Relaxed surfaces of ErGa6 (P4/nbm)

Miller indices refer to the conventional cell with roughly a = 5.9 Å, c = 7.5 Å. A slab's termination, or an adsorbate's site, needn't be the most stable one. Unless it was free, the lattice is the bulk crystal's, which may come from another functional.

A (211) slab (10 Er and 60 Ga atoms), relaxed in r2SCAN:
70
Lattice="9.5137 0 0 -2.1946 10.9777 0 0 0 27.2804" pbc="T T F"
Ga 8.049 4.197 7.507
Ga 7.466 9.452 7.681
Ga 7.835 6.725 7.91
Ga 5.91 2.761 8.233
Ga 3.199 6.484 8.178
Er 8.612 1.416 8.259
Ga 3.683 3.95 8.564
Ga 0.509 7.91 8.684
Ga 5.662 0.277 8.81
Ga 5.505 7.372 8.859
Ga 1.995 1.994 9.072
Ga 0.841 10.511 9.091
Er 0.88 4.911 9.353
Ga 5.384 9.847 9.457
Ga 7.704 3.605 10.087
Ga 4.207 1.608 10.517
Ga 7.166 6.044 10.518
Er 2.767 8.542 10.607
Ga 3.959 5.727 10.664
Ga -2.06 10.786 10.682
Ga 0.085 2.352 10.978
Ga 0.023 7.123 11.181
Ga 5.523 3.88 11.369
Ga 2.389 3.436 11.52
Ga -0.125 9.58 11.602
Er 6.866 1.063 11.758
Ga 5.614 8.935 11.824
Ga 1.766 5.814 12.239
Ga 1.923 10.82 12.48
Ga 7.476 7.557 12.656
Er 8.548 4.593 13.044
Ga 3.913 6.992 13.042
Ga 0.301 1.766 13.38
Ga 3.401 2.17 13.364
Ga 3.673 9.481 13.486
Ga 5.841 3.205 13.795
Ga 6.113 10.516 13.916
Ga -0.301 10.92 13.901
Ga 5.601 5.694 14.239
Er 0.966 8.093 14.236
Ga 2.037 5.128 14.624
Ga 7.591 1.866 14.8
Ga 7.747 6.872 15.041
Er 4.842 0.645 15.522
Ga 3.9 3.751 15.456
Ga 0.125 3.105 15.678
Ga 7.125 9.25 15.76
Ga 3.991 8.806 15.911
Ga -0.023 5.563 16.099
Ga -0.085 10.334 16.302
Ga 2.06 1.9 16.599
Ga 5.554 6.959 16.616
Er 6.747 4.144 16.673
Ga 7.502 0.101 16.763
Ga 2.348 6.642 16.762
Ga 1.81 9.081 17.193
Ga 4.13 2.839 17.824
Er -0.88 7.775 17.927
Ga 8.672 2.175 18.189
Ga -1.995 10.692 18.209
Ga 4.009 5.314 18.421
Ga 6.046 1.431 18.471
Ga -0.509 4.776 18.596
Ga 5.83 8.736 18.716
Er 3.096 0.293 19.021
Ga 3.604 9.925 19.047
Ga 6.315 6.202 19.102
Ga 1.679 5.961 19.37
Ga 2.048 3.234 19.599
Ga 1.465 8.489 19.773

A (201) slab (8 Er and 48 Ga atoms), relaxed in r2SCAN with the first 28 atoms held:
56
Lattice="5.9005 0 0 0 16.0498 0 0 0 25.1025" pbc="T T F"
Ga 0.418 0.424 10.384
Ga 5.483 8.449 10.384
Ga 4.425 4.19 10.735
Ga 1.475 12.215 10.735
Ga 3.368 0.117 11.161
Ga 2.532 2.485 11.198
Er 1.475 5.313 11.179
Ga 2.532 8.142 11.161
Ga 3.368 10.51 11.198
Er 4.425 13.338 11.179
Ga 4.425 6.436 11.623
Ga 1.475 14.461 11.623
Ga 5.483 2.178 11.975
Ga 0.418 10.202 11.975
Ga 0.418 7.365 13.127
Ga 5.483 15.389 13.127
Ga 1.475 3.106 13.479
Ga 4.425 11.131 13.479
Ga 3.368 1.4 13.942
Er 4.425 4.229 13.923
Ga 3.368 7.057 13.904
Ga 2.532 9.425 13.942
Er 1.475 12.254 13.923
Ga 2.532 15.082 13.904
Ga 1.475 5.352 14.367
Ga 4.425 13.377 14.367
Ga 0.418 1.093 14.719
Ga 5.483 9.118 14.719
Ga 0.182 1.138 7.862
Ga 1.388 5.265 7.853
Ga 5.718 9.163 7.862
Ga 4.513 13.29 7.853
Ga 2.624 1.167 8.48
Ga 5.672 3.525 8.502
Ga 3.276 9.192 8.48
Ga 0.229 11.55 8.502
Ga 2.993 3.592 8.613
Er 4.412 6.373 8.557
Ga 2.907 11.617 8.613
Er 1.488 14.398 8.557
Ga 1.496 7.478 8.733
Ga 4.404 15.503 8.733
Ga 4.404 2.064 16.369
Ga 1.496 10.089 16.369
Er 1.488 3.169 16.546
Ga 2.907 5.95 16.489
Er 4.412 11.194 16.546
Ga 2.993 13.975 16.489
Ga 2.624 0.35 16.623
Ga 0.229 6.017 16.6
Ga 3.276 8.375 16.623
Ga 5.672 14.042 16.6
Ga 0.182 0.379 17.241
Ga 4.513 4.277 17.249
Ga 5.718 8.404 17.241
Ga 1.388 12.302 17.249

A (101) slab (12 Er and 72 Ga atoms), relaxed in r2SCAN with the first 34 atoms held:
84
Lattice="9.5137 0 0 0 11.801 0 0 0 29.1657" pbc="T T F"
Ga 9.391 0.418 12.126
Ga 9.391 6.318 12.126
Er 3.11 4.425 12.269
Er 3.11 10.326 12.269
Ga 6.342 0.418 12.411
Ga 6.342 6.318 12.411
Ga 4.057 1.475 13.017
Ga 4.057 7.376 13.017
Ga 5.823 3.368 13.066
Ga 5.823 9.269 13.066
Ga 8.08 2.532 13.785
Ga 0.332 4.425 13.834
Ga 8.08 8.433 13.785
Ga 0.332 10.326 13.834
Ga 7.561 5.483 14.44
Ga 7.561 11.383 14.44
Er 1.28 1.475 14.583
Er 1.28 7.376 14.583
Ga 4.512 5.483 14.725
Ga 4.512 11.383 14.725
Ga 2.227 4.425 15.332
Ga 2.227 10.326 15.332
Ga 3.994 2.532 15.381
Ga 3.994 8.433 15.381
Ga 8.016 1.475 16.148
Ga 6.25 3.368 16.099
Ga 8.016 7.376 16.148
Ga 6.25 9.269 16.099
Ga 5.732 0.418 16.755
Ga 5.732 6.318 16.755
Er 8.964 4.425 16.897
Er 8.964 10.326 16.897
Ga 2.682 0.418 17.039
Ga 2.682 6.318 17.039
Er 6.823 10.316 7.969
Ga 7.371 1.442 8.1
Ga 7.368 7.388 8.071
Ga 9.449 11.612 8.235
Ga 9.389 5.763 8.272
Ga 9.324 3.156 8.423
Ga 9.43 8.972 8.415
Ga 4.054 10.379 8.866
Ga 4.018 4.477 9.029
Ga 2.162 6.084 9.222
Ga 2.15 0.154 9.264
Ga 2.153 2.885 9.306
Ga 2.183 8.82 9.375
Er 4.875 1.453 9.958
Er 4.9 7.38 9.953
Ga 7.753 5.955 10.263
Ga 7.82 11.756 10.31
Ga 7.626 2.68 10.481
Ga 7.666 8.668 10.503
Ga 5.783 4.377 10.664
Ga 5.695 10.304 10.735
Ga 0.376 3.33 11.418
Ga 2.156 1.403 11.517
Ga 2.169 7.279 11.511
Ga 0.39 9.209 11.479
Ga 0.403 7.303 17.649
Ga 0.391 1.378 17.654
Ga 2.169 3.309 17.686
Ga 2.183 9.231 17.747
Ga 6.378 4.403 18.431
Ga 6.29 10.278 18.502
Ga 4.407 2.767 18.663
Ga 4.447 8.58 18.685
Ga 4.32 0.054 18.903
Ga 4.253 5.856 18.855
Er 7.173 1.479 19.212
Er 7.198 7.353 19.208
Ga 0.376 2.92 19.79
Ga 0.398 0.183 19.943
Ga 0.41 6.054 19.902
Ga 0.406 8.786 19.859
Ga 8.056 10.377 20.136
Ga 8.019 4.479 20.299
Ga 2.749 9.056 20.742
Ga 2.643 3.071 20.751
Ga 2.624 5.711 20.93
Ga 2.684 11.664 20.893
Ga 4.705 1.487 21.095
Ga 4.702 7.342 21.066
Er 5.25 4.416 21.197

A (112) slab (8 Er and 48 Ga atoms), relaxed in r2SCAN with the first 23 atoms held:
56
Lattice="8.3445 0 0 0 11.1949 0 0 0 26.2724" pbc="T T F"
Ga 2.086 9.316 11.076
Er 2.086 1.865 11.247
Er 6.258 1.865 11.247
Ga 6.258 5.609 11.418
Ga 0 10.7 11.738
Ga 4.172 10.7 11.738
Ga 4.763 8.201 12.073
Ga 7.754 8.201 12.073
Ga 2.086 4.729 12.206
Ga 2.086 7.086 13.07
Ga 4.763 3.614 13.203
Ga 7.754 3.614 13.203
Ga 0 1.115 13.538
Ga 4.172 1.115 13.538
Ga 6.258 6.206 13.857
Er 2.086 9.95 14.028
Er 6.258 9.95 14.028
Ga 2.086 2.499 14.2
Ga 0 7.59 14.519
Ga 4.172 7.59 14.519
Ga 0.591 5.091 14.854
Ga 3.581 5.091 14.854
Ga 6.258 1.619 14.987
Ga 4.224 7.036 7.615
Ga 8.293 7.036 7.615
Ga 4.822 9.627 7.918
Ga 7.695 9.627 7.918
Ga 6.258 0.992 8.332
Er 6.258 4.827 8.539
Ga 0.077 2.623 8.593
Ga 4.095 2.623 8.593
Er 2.086 4.991 8.584
Ga 2.086 8.019 8.942
Ga 6.258 7.728 9.229
Ga 0.615 0.187 9.253
Ga 3.558 0.187 9.253
Ga 0.204 6.625 10.305
Ga 3.968 6.625 10.305
Ga 6.258 10.165 10.337
Ga 4.189 4.053 10.683
Ga 8.328 4.053 10.683
Ga 0.046 0.184 15.915
Ga 4.126 0.184 15.915
Ga 6.258 3.993 15.953
Ga 2.086 3.622 16.597
Ga 4.342 8.984 16.607
Ga 8.175 8.984 16.607
Er 6.258 6.799 16.703
Er 2.086 6.852 16.693
Ga 4.469 2.303 17.309
Ga 8.048 2.303 17.309
Ga 2.086 9.833 17.385
Ga 2.086 1.09 17.517
Ga 4.224 4.836 17.574
Ga 8.293 4.836 17.574
Ga 6.258 10.573 17.712

A (212) slab (10 Er and 60 Ga atoms), relaxed in r2SCAN with the first 22 atoms held:
70
Lattice="9.5137 0 0 -3.6595 12.6762 0 0 0 25.7352" pbc="T T F"
Ga 8.171 1.776 10.998
Ga -1.434 11.362 11.2
Er 3.11 7.077 11.252
Ga 2.162 4.057 11.632
Ga 5.887 1.013 11.949
Er 1.28 10.669 12.329
Ga 5.823 6.384 12.381
Ga -0.123 3.295 12.583
Ga 0.332 7.649 12.709
Ga 3.994 11.945 12.686
Ga 6.342 3.399 12.848
Ga -1.952 8.855 12.888
Ga 0.396 0.309 13.05
Ga 4.057 4.604 13.026
Ga 4.512 8.959 13.153
Er 3.11 1.584 13.406
Ga -1.434 5.869 13.355
Ga -1.497 11.241 13.786
Ga 2.227 8.196 14.103
Ga 5.823 0.891 14.535
Er 1.28 5.176 14.483
Ga 5.732 10.478 14.737
Ga 5.51 11.83 7.412
Ga 3.22 6.957 7.935
Ga -1.878 10.481 8.109
Ga 0.588 6.844 8.22
Er 5.05 9.122 8.201
Ga -0.077 4.14 8.481
Ga 0.106 1.327 8.636
Ga 2.503 2.294 8.584
Ga 7.313 2.752 8.554
Ga -1.843 7.937 8.765
Ga 0.37 11.05 8.999
Ga 2.334 4.855 9.121
Ga 2.229 9.323 9.144
Er 3.168 12.452 9.234
Ga 5.601 6.393 9.461
Ga 5.922 11.453 10.022
Er 4.889 3.432 10.228
Ga 3.997 0.535 10.351
Ga 7.508 4.704 10.386
Ga 0.011 8.647 10.382
Ga 1.549 1.461 10.933
Ga 6.099 8.642 10.906
Ga 3.901 10.076 10.896
Ga 0.252 5.713 10.968
Ga 0.489 2.178 14.839
Ga 7.804 3.612 14.829
Ga 4.137 6.541 14.768
Ga 2.84 10.792 14.803
Ga 6.395 7.55 15.349
Ga 4.378 3.606 15.353
Ga 0.392 11.718 15.384
Er -0.5 8.821 15.507
Ga 7.981 0.8 15.714
Ga -1.212 5.86 16.274
Er -2.438 12.478 16.501
Ga 2.161 2.93 16.591
Ga 2.055 7.398 16.614
Ga 4.019 1.203 16.736
Ga 6.232 4.316 16.97
Ga 4.283 10.926 17.099
Ga 6.59 9.501 17.181
Ga 1.887 9.959 17.151
Ga 4.467 8.113 17.255
Er -0.661 3.132 17.535
Ga 3.801 5.41 17.515
Ga 6.267 1.772 17.626
Ga 1.169 5.297 17.8
Ga 8.393 0.424 18.323

A (113) slab (10 Er and 60 Ga atoms), relaxed in r2SCAN with the first 18 atoms held:
70
Lattice="8.3445 0 0 4.1723 14.5728 0 0 0 25.5918" pbc="T T F"
Ga 6.258 8.599 11.308
Ga 6.258 3.881 11.542
Ga 10.431 7.584 11.913
Ga 2.086 2.866 12.147
Ga 4.763 6.3 12.679
Ga 7.754 6.3 12.679
Ga 4.172 8.817 12.827
Ga 8.345 8.817 12.827
Er 6.258 11.227 12.796
Er 10.431 11.227 12.796
Ga 4.172 13.638 12.765
Ga 8.345 13.638 12.765
Ga 4.763 1.582 12.913
Ga 7.754 1.582 12.913
Ga 2.086 5.016 13.445
Ga 2.086 0.297 13.679
Ga 6.258 4.001 14.05
Ga 10.431 13.855 14.284
Ga 6.257 0.655 7.902
Ga 4.226 5.928 8.002
Ga 8.291 5.929 8
Ga 3.911 1.604 8.168
Ga 8.603 1.603 8.169
Ga 4.419 13.659 8.308
Ga 8.092 13.66 8.307
Ga 10.427 12.606 8.493
Er 6.257 3.685 8.597
Er 2.084 3.819 8.715
Ga 3.998 8.3 8.893
Ga 8.515 8.299 8.898
Ga 10.432 10.142 8.939
Ga 6.258 11.543 8.896
Ga 2.085 6.585 9.61
Ga 6.256 6.597 9.684
Ga 4.178 2.521 10.544
Ga 8.34 2.521 10.545
Er 2.085 0.272 10.552
Ga 4.045 5.114 10.622
Ga 8.469 5.115 10.62
Ga 4.178 10.11 10.648
Ga 8.342 10.111 10.65
Ga 4.125 12.546 10.573
Ga 8.388 12.547 10.572
Er 6.258 0.235 10.861
Er 6.259 7.647 14.73
Ga 4.166 12.345 14.944
Ga 8.347 12.344 14.942
Ga 4.048 2.767 14.971
Ga 8.472 2.768 14.97
Ga 4.177 5.361 15.047
Ga 8.339 5.361 15.048
Er 10.432 7.61 15.04
Ga 4.219 9.908 15.019
Ga 8.301 9.907 15.02
Ga 6.26 1.285 15.907
Ga 2.087 1.297 15.982
Ga 10.431 10.911 16.696
Ga 6.257 12.312 16.652
Ga 4.347 14.155 16.699
Ga 8.174 14.156 16.694
Er 2.089 4.063 16.877
Er 6.26 4.197 16.995
Ga 6.262 9.848 17.098
Ga 3.925 8.796 17.284
Ga 8.598 8.795 17.285
Ga 3.914 6.279 17.423
Ga 8.606 6.278 17.423
Ga 4.226 1.953 17.591
Ga 8.291 1.953 17.59
Ga 6.26 7.227 17.69

A (312) slab (14 Er and 84 Ga atoms), relaxed in r2SCAN with the first 38 atoms held:
98
Lattice="11.1949 0 0 -1.2449 13.9071 0 0 0 26.6948" pbc="T T F"
Ga 10.39 5.539 11.384
Ga 4.17 12.492 11.384
Ga 8.409 1.806 11.576
Er 4.665 1.669 11.679
Ga 6.414 4.131 11.701
Ga 7.891 6.161 11.656
Er 9.64 8.623 11.679
Ga 5.896 8.486 11.781
Ga 3.915 4.754 11.973
Ga 8.89 11.707 11.973
Ga 1.801 0.902 12.254
Ga -0.194 3.227 12.379
Ga 0.194 11.794 12.647
Ga 10.638 0.211 12.772
Ga 2.305 3.313 13.053
Ga 7.28 10.267 13.053
Ga 5.299 6.535 13.245
Er 1.555 6.398 13.347
Ga 4.781 10.89 13.325
Er 6.53 13.351 13.347
Ga 3.304 8.859 13.37
Ga 2.786 13.215 13.45
Ga 7.025 2.529 13.642
Ga 0.805 9.482 13.642
Ga 9.886 5.631 13.923
Ga 7.891 7.956 14.048
Ga 9.524 2.615 14.316
Ga 7.529 4.94 14.441
Ga 5.415 1.088 14.722
Ga 10.39 8.042 14.722
Ga 2.189 11.263 14.914
Ga 2.916 1.711 14.993
Er 4.665 4.173 15.016
Er 9.64 11.126 15.016
Ga 0.194 13.588 15.039
Ga 0.921 4.036 15.119
Ga 10.135 0.304 15.311
Ga 3.915 7.257 15.311
Ga 4.387 10.4 7.697
Ga 8.786 11.876 7.762
Ga 6.312 12.813 7.759
Ga 6.493 1.412 8.088
Ga 1.752 10.528 8.154
Ga 0.129 12.57 8.193
Ga 7.586 3.643 8.45
Ga 8.854 9.337 8.375
Ga 4.083 2.025 8.547
Er 3.358 13.017 8.509
Ga 6.351 5.871 8.583
Ga 3.385 6.055 8.728
Ga 0.082 8.708 8.651
Er 9.398 6.223 8.762
Ga 4.8 8.194 8.882
Ga 2.229 0.786 9.489
Ga 4.832 4.09 9.604
Ga 7.287 7.933 9.686
Ga 11.033 1.345 9.91
Ga 9.648 3.462 9.981
Ga -0.904 10.963 9.963
Er 1.71 3.802 10.082
Ga 0.935 6.782 10.053
Er 6.513 10.867 10.121
Ga 8.232 13.335 10.097
Ga 6.982 0.097 10.284
Ga 3.469 10.29 10.273
Ga 1.545 12.387 10.697
Ga 3.396 7.284 11.116
Ga 1.378 9.18 11.144
Ga 6.706 10.569 15.551
Ga 4.689 12.465 15.579
Ga 6.54 7.362 15.997
Ga 2.348 5.745 16.411
Ga 4.616 9.46 16.422
Er 7.62 2.04 16.613
Ga -0.147 6.414 16.598
Er 1.572 8.882 16.574
Ga 7.15 12.967 16.641
Ga 10.877 2.38 16.714
Ga 8.989 8.786 16.732
Ga 9.492 4.497 16.785
Ga 0.798 11.816 17.009
Ga 4.498 1.752 17.091
Ga 7.101 5.056 17.206
Ga 3.285 11.555 17.813
Er 9.881 13.527 17.933
Ga 8.003 11.041 18.044
Ga 4.7 13.695 17.967
Ga 5.247 3.817 18.147
Ga 1.734 13.878 18.111
Ga 1.744 2.199 18.245
Er 4.727 6.732 18.186
Ga -0.769 10.413 18.32
Ga 7.956 7.179 18.501
Ga 6.333 9.221 18.54
Ga 2.837 4.43 18.606
Ga 1.773 6.936 18.936
Ga -0.701 7.873 18.932
Ga 3.698 9.349 18.998

A (112) slab (16 Er and 96 Ga atoms), relaxed in r2SCAN with the first 46 atoms held:
112
Lattice="11.1949 0 0 0 16.6891 0 0 0 26.4055" pbc="T T F"
Ga 6.206 2.086 11.209
Ga 6.206 10.431 11.209
Er 9.95 2.086 11.38
Er 9.95 6.258 11.38
Er 9.95 10.431 11.38
Er 9.95 14.603 11.38
Ga 2.499 6.258 11.551
Ga 2.499 14.603 11.551
Ga 7.59 0 11.871
Ga 7.59 4.172 11.871
Ga 7.59 8.345 11.871
Ga 7.59 12.517 11.871
Ga 5.091 4.763 12.206
Ga 5.091 7.754 12.206
Ga 5.091 13.108 12.206
Ga 5.091 16.098 12.206
Ga 1.619 2.086 12.339
Ga 1.619 10.431 12.339
Ga 3.976 2.086 13.203
Ga 3.976 10.431 13.203
Ga 0.504 4.763 13.336
Ga 0.504 7.754 13.336
Ga 0.504 13.108 13.336
Ga 0.504 16.098 13.336
Ga 9.2 0 13.671
Ga 9.2 4.172 13.671
Ga 9.2 8.345 13.671
Ga 9.2 12.517 13.671
Ga 3.096 6.258 13.99
Ga 3.096 14.603 13.99
Er 6.84 2.086 14.162
Er 6.84 6.258 14.162
Er 6.84 10.431 14.162
Er 6.84 14.603 14.162
Ga 10.584 2.086 14.333
Ga 10.584 10.431 14.333
Ga 4.48 0 14.652
Ga 4.48 4.172 14.652
Ga 4.48 8.345 14.652
Ga 4.48 12.517 14.652
Ga 1.981 0.591 14.987
Ga 1.981 3.581 14.987
Ga 1.981 8.935 14.987
Ga 1.981 11.926 14.987
Ga 9.704 6.258 15.12
Ga 9.704 14.603 15.12
Ga 9.744 2.086 7.645
Ga 3.918 4.244 7.72
Ga 3.921 8.295 7.741
Ga 3.921 12.566 7.741
Ga 3.918 16.617 7.72
Ga 6.512 4.868 8.008
Ga 6.512 15.993 8.008
Ga 6.494 7.761 8.065
Ga 6.494 13.1 8.065
Ga 9.018 6.291 8.458
Ga 9.018 14.57 8.458
Er 1.83 2.086 8.703
Er 1.745 6.299 8.676
Ga 10.703 8.418 8.716
Er 1.858 10.431 8.733
Ga 10.703 12.443 8.716
Er 1.745 14.563 8.676
Ga 10.721 4.199 8.793
Ga 10.721 16.662 8.793
Ga 4.887 2.086 9.058
Ga 4.887 10.431 9.09
Ga 8.203 0.605 9.37
Ga 8.203 3.567 9.37
Ga 4.626 6.255 9.367
Ga 8.277 8.967 9.395
Ga 8.277 11.894 9.395
Ga 4.626 14.607 9.367
Ga 3.534 0.202 10.41
Ga 3.534 3.971 10.41
Ga 3.508 8.538 10.437
Ga 3.508 12.323 10.437
Ga 7.049 6.271 10.481
Ga 7.049 14.591 10.481
Ga 0.976 4.177 10.833
Ga 0.931 8.324 10.816
Ga 0.931 12.538 10.816
Ga 0.976 16.684 10.833
Ga 8.27 8.413 16.032
Ga 8.27 12.449 16.032
Ga 8.293 0.121 16.104
Ga 8.293 4.051 16.104
Ga 0.858 6.264 16.159
Ga 0.858 14.598 16.159
Ga 0.604 2.086 16.656
Ga 5.875 8.164 16.737
Ga 0.493 10.431 16.721
Ga 5.875 12.697 16.737
Er 3.77 2.086 16.822
Ga 5.875 4.414 16.802
Er 3.673 6.279 16.832
Er 3.74 10.431 16.821
Er 3.673 14.582 16.832
Ga 5.875 16.448 16.802
Ga 6.754 2.086 17.088
Ga 10.448 4.296 17.238
Ga 10.448 16.565 17.238
Ga 10.358 8.071 17.478
Ga 6.706 10.431 17.493
Ga 10.358 12.791 17.478
Ga 1.733 4.22 17.745
Ga 1.707 8.306 17.714
Ga 9.151 10.431 17.713
Ga 1.707 12.556 17.714
Ga 1.733 16.641 17.745
Ga 7.55 6.302 17.828
Ga 7.55 14.559 17.828

A (213) slab (12 Er and 72 Ga atoms), relaxed in r2SCAN with the first 30 atoms held:
84
Lattice="11.1949 0 0 3.11 12.8221 0 0 0 25.6863" pbc="T T F"
Ga 11.311 6.183 10.806
Ga 6.724 3.019 11.26
Er 1.865 0.226 11.486
Ga 4.225 2.369 11.459
Ga 7.839 8.768 11.517
Ga 13.81 10.906 11.512
Ga 5.609 0.189 11.653
Ga 6.724 5.938 11.909
Ga 11.311 11.41 11.967
Ga 9.316 4.336 12.224
Ga 10.7 2.157 12.417
Er 1.865 4.299 12.391
Ga 4.225 6.442 12.364
Ga 10.196 8.58 12.36
Ga 8.201 1.507 12.616
Ga 6.724 11.165 13.07
Ga 4.729 4.091 13.327
Ga 10.7 6.229 13.322
Er 13.06 8.372 13.296
Ga 4.225 10.515 13.269
Ga 5.609 8.335 13.463
Ga 3.614 1.262 13.719
Ga 8.201 6.734 13.777
Ga 9.316 12.482 14.034
Ga 1.115 1.766 14.174
Ga 7.086 3.904 14.17
Ga 10.7 10.302 14.227
Er 13.06 12.445 14.201
Ga 8.201 9.653 14.426
Ga 3.614 6.488 14.88
Ga 10.088 11.703 7.437
Ga 5.121 9.085 7.477
Ga 1.23 1.019 7.892
Ga 12.538 11.619 8.027
Ga 10.827 5.141 8.19
Ga 11.077 9.264 8.245
Er 8.037 9.615 8.166
Ga 2.62 8.967 8.286
Ga 6.91 3.008 8.429
Ga 5.884 11.592 8.434
Ga 9.47 2.97 8.487
Er 4.954 0.739 8.861
Ga 1.95 4.962 9.083
Ga 9.611 7.24 9.128
Ga 3.544 11.404 9.179
Ga 7.855 0.745 9.357
Ga 2.759 2.603 9.443
Ga 6.992 7.157 9.423
Er 4.907 4.845 9.82
Ga 8.173 4.848 9.944
Ga 9.811 11.093 10.049
Ga 11.499 2.89 10.088
Ga 10.157 0.516 10.39
Ga 2.719 6.971 10.426
Ga 12.216 8.962 10.553
Ga 7.203 11.136 10.551
Er 4.957 9.044 10.651
Er 9.968 3.628 15.035
Ga 7.722 1.536 15.135
Ga 2.709 3.71 15.134
Ga 12.206 5.701 15.26
Ga 4.768 12.156 15.296
Ga 5.114 1.579 15.637
Ga 3.426 9.782 15.598
Ga 6.752 7.823 15.742
Er 10.018 7.826 15.866
Ga 12.166 10.069 16.243
Ga 7.933 5.514 16.263
Ga 7.07 11.927 16.329
Ga 11.381 1.267 16.508
Ga 5.314 5.431 16.558
Ga 12.975 7.71 16.603
Er 9.971 11.933 16.825
Ga 5.455 9.702 17.199
Ga 9.041 1.08 17.253
Ga 8.015 9.663 17.258
Ga 3.848 3.408 17.442
Ga 1.11 3.705 17.401
Er 6.888 3.057 17.52
Ga 4.098 7.531 17.497
Ga 2.387 1.053 17.659
Ga 13.695 11.653 17.794
Ga 4.837 0.969 18.249
Ga 9.804 3.586 18.209

A (321) slab (14 Er and 84 Ga atoms), relaxed in r2SCAN with the first 35 atoms held:
98
Lattice="11.1949 0 0 -4.3549 14.5192 0 0 0 26.4528" pbc="T T F"
Ga 9.006 0.902 11.41
Er 1.555 1.066 11.361
Ga 0.194 6.033 11.432
Ga 4.17 7.463 11.619
Ga 4.781 4.951 11.756
Ga 8.279 9.036 11.764
Ga 8.89 6.524 11.901
Ga 1.671 7.954 12.089
Ga 4.054 13.085 12.111
Er 0.31 12.921 12.16
Ga 7.28 4.799 12.419
Ga -2.553 12.003 12.436
Ga 0.805 3.86 12.701
Ga 6.284 11.175 12.684
Ga 6.414 0.705 13.03
Ga -0.324 10.093 13.008
Er 3.42 10.257 12.959
Ga 10.39 2.135 13.218
Ga 3.304 3.708 13.363
Ga 6.646 14.142 13.355
Ga 3.915 1.195 13.5
Ga 7.891 2.626 13.688
Ga -0.921 7.757 13.709
Er 6.53 7.593 13.759
Ga 3.666 6.675 14.034
Ga -2.05 13.99 14.017
Ga 1.309 5.847 14.282
Ga 2.67 13.051 14.299
Ga 5.896 4.765 14.607
Er 9.64 4.929 14.558
Ga -2.916 9.896 14.629
Ga 1.06 11.326 14.816
Ga 1.671 8.814 14.953
Ga 5.169 12.899 14.961
Ga 5.78 10.387 15.098
Ga 3.288 11.841 7.776
Ga 5.34 13.409 7.954
Ga 7.552 4.067 8.278
Ga 7.313 11.685 8.329
Ga 6.241 9.261 8.404
Er 0.422 11.579 8.443
Ga 0.221 8.49 8.493
Ga 3.303 2.257 8.559
Ga 0.892 2.93 8.606
Ga 5.002 4.103 8.776
Ga 2.128 14.055 8.817
Ga 7.951 1.6 8.895
Ga 0.831 5.55 8.853
Ga -2.463 8.734 8.864
Ga 10.486 1.066 9.095
Ga -1.698 6.286 9.188
Er 3.321 9.058 9.154
Ga -0.345 14.458 9.188
Ga 3.421 6.023 9.491
Er 6.528 6.495 9.831
Ga -2.095 12.851 9.822
Ga 5.068 11.385 9.942
Ga -1.382 10.504 10.448
Ga 2.586 11.958 10.402
Er 9.661 3.694 10.649
Ga 2.366 3.894 10.628
Ga 6.633 13.4 10.559
Ga 6.647 3.069 10.718
Ga 1.085 10.035 10.818
Ga 4.675 1.571 11.069
Ga 5.802 9.2 11.095
Ga -1.434 11.78 15.15
Er 1.511 2.277 15.439
Ga 4.983 2.568 15.369
Ga 4.144 8.624 15.599
Ga 9.585 1.845 15.675
Ga 8.81 7.767 15.926
Ga 7.644 0.282 15.989
Er 0.251 14.145 16.015
Ga -3.544 13.888 16.105
Ga 0.131 7.354 16.17
Ga 7.209 5.977 16.64
Ga 3.316 4.431 16.847
Ga 0.864 4.98 16.786
Er 3.412 11.33 16.878
Ga 4.718 6.445 16.983
Ga 7.91 3.628 17.193
Ga 6.499 11.816 17.208
Er 6.494 8.836 17.511
Ga 0.446 11.602 17.497
Ga -0.83 3.403 17.637
Ga 3.804 2.133 17.71
Ga 6.295 1.752 17.768
Ga -2.088 12.205 17.832
Ga 1.053 9.158 17.868
Ga 4.937 13.764 17.893
Ga -0.166 1.041 18.114
Ga 2.229 0.282 18.154
Ga -1.678 9.448 18.216
Er -1.382 6.36 18.315
Ga 3.605 8.533 18.263
Ga 2.404 13.806 18.433
Ga 1.571 6.729 18.734
